Relaxed point defects in LaNi5Ge3 (Cmcm)

Each is one defect in a periodic cell, named by the atoms that it adds and removes. Nearby atoms may have rearranged, and its site needn't be the most stable one. Unless it was free, the lattice is the bulk crystal's, which may come from another functional.

One interstitial H atom (Ge12HLa4Ni20), relaxed in r2SCAN with the lattice free:
37
Lattice="-1.8851 -6.0235 0 3.7695 0.0002 -11.8346 15.0781 0.0009 -23.6691" pbc="T T T"
Ni 16.984 -0.558 -31.295
Ni 15.11 -2.304 -30.387
Ge 15.099 -4.556 -30.05
Ni 13.212 -6.009 -29.584
Ge 13.255 -4.589 -26.629
La 15.117 -1.921 -26.629
H 13.197 -0.393 -26.629
Ni 11.327 -5.422 -25.387
Ni 13.206 -3.682 -24.453
Ge 13.214 -1.437 -24.091
Ni 9.447 -6.004 -23.67
Ge 11.329 -4.559 -23.2
Ni 11.32 -2.302 -22.874
Ni 13.215 -0.553 -21.941
La 9.445 -4.007 -20.708
Ge 11.33 -1.289 -20.713
Ni 9.445 -0.553 -19.482
Ni 7.55 -2.303 -18.549
Ge 7.559 -4.559 -18.222
Ni 5.677 -6.005 -17.753
Ge 9.445 -1.438 -17.332
Ni 9.436 -3.682 -16.97
Ni 7.557 -5.422 -16.035
Ge 5.631 -4.608 -14.794
La 7.541 -1.986 -14.794
Ni 3.79 -5.421 -13.55
Ni 5.682 -3.679 -12.622
Ge 5.677 -1.423 -12.297
Ni 1.903 -6.01 -11.839
Ge 3.79 -4.557 -11.373
Ni 3.801 -2.304 -11.036
Ni 5.676 -0.559 -10.128
La 1.906 -4.008 -8.88
Ge 3.791 -1.29 -8.876
Ge 1.908 -1.423 -5.457
Ni 1.913 -3.679 -5.132
Ni 0.02 -5.422 -4.204
